Relaxed surfaces of YSi3 (I4/mmm)

Miller indices refer to the conventional cell with roughly a = 7.2 Å, c = 10.9 Å. A slab's termination, or an adsorbate's site, needn't be the most stable one. Unless it was free, the lattice is the bulk crystal's, which may come from another functional.

A (215) slab (72 Si and 24 Y atoms), relaxed in r2SCAN:
96
Lattice="12.6319 0 0 -2.3363 12.414 0 0 0 27.5082" pbc="T T F"
Si 7.402 7.687 8.247
Si 8.779 3.587 8.482
Y 9.958 6.479 8.64
Y 6.376 5.108 8.789
Si 2.223 7.759 8.991
Si 10.083 0.17 9.185
Si 11.271 3.976 9.216
Si 6.358 2.304 9.322
Si 3.655 5.833 9.254
Si 0.168 6.676 9.491
Si 3.572 11.061 9.506
Si -1.275 9.125 9.615
Si 0.983 4.413 9.742
Y 8.528 9.866 9.704
Y 5.047 8.471 9.763
Si 5.991 11.277 10.097
Si 9.754 2.285 10.194
Si 2.582 0.285 10.405
Y 3.561 3.177 10.445
Si 5.111 0.58 10.607
Si 7.623 7.107 10.598
Y 0.047 1.877 10.701
Si 8.617 4.732 10.665
Si 2.319 9.412 10.815
Si -1.77 11.282 10.906
Si 7.437 1.402 11.257
Si 9.989 7.874 11.3
Si 6.469 3.685 11.364
Si 5.079 5.968 11.375
Si -0.172 8.328 11.559
Y 2.133 6.496 11.683
Y 11.376 5.276 11.83
Si 6.675 9.483 12.072
Y 10.064 0.075 12.277
Si 1.316 11.712 12.307
Si 9.231 9.871 12.537
Y 4.25 11.223 12.466
Si 2.385 1.485 12.561
Si 1.305 3.808 12.681
Si 4.404 8.179 12.707
Si 8.405 6.373 12.77
Si -0.971 10.466 12.995
Si 3.736 4.561 13.1
Si 0.254 0.391 13.205
Y 8.693 3.303 13.281
Si 11.635 2.677 13.406
Si 6.243 5.19 13.386
Y 5.182 2.001 13.59
Y 1.55 9.178 13.918
Si 0.489 5.989 14.122
Si 7.729 8.503 14.102
Y 10.67 7.876 14.227
Si 6.478 10.788 14.303
Si 2.996 6.618 14.408
Si 7.703 0.713 14.513
Si 10.959 4.806 14.738
Si 2.328 3 14.801
Si 5.427 7.372 14.827
Si 4.346 9.694 14.947
Si 10.133 1.308 14.971
Y 0.146 12.37 15.042
Y 9.3 11.104 15.231
Si 3.079 11.881 15.201
Si 0.057 1.696 15.437
Y 7.988 5.903 15.678
Y 4.599 4.684 15.825
Si 6.904 2.851 15.95
Si 1.652 5.211 16.133
Si 0.263 7.494 16.144
Si 9.375 3.305 16.208
Si -0.705 9.777 16.251
Si 6.166 12.311 16.602
Si 4.412 1.767 16.693
Si 10.747 6.447 16.843
Y 6.685 9.302 16.808
Si 11.741 4.072 16.91
Si 1.621 10.599 16.902
Y 3.171 8.002 17.063
Si 4.15 10.894 17.104
Si 9.61 8.894 17.315
Si -1.596 12.316 17.411
Y 1.685 2.708 17.745
Y 10.836 1.313 17.804
Si 5.748 6.767 17.766
Si 8.007 2.054 17.893
Si 3.16 0.118 18.002
Si 6.563 4.503 18.018
Si 0.374 8.875 18.186
Si 3.076 5.346 18.254
Si 8.093 7.203 18.292
Si 9.28 11.009 18.323
Si 4.508 3.42 18.517
Y 0.356 6.071 18.719
Y 9.406 4.7 18.868
Si 10.585 7.592 19.026
Si 11.961 3.492 19.261
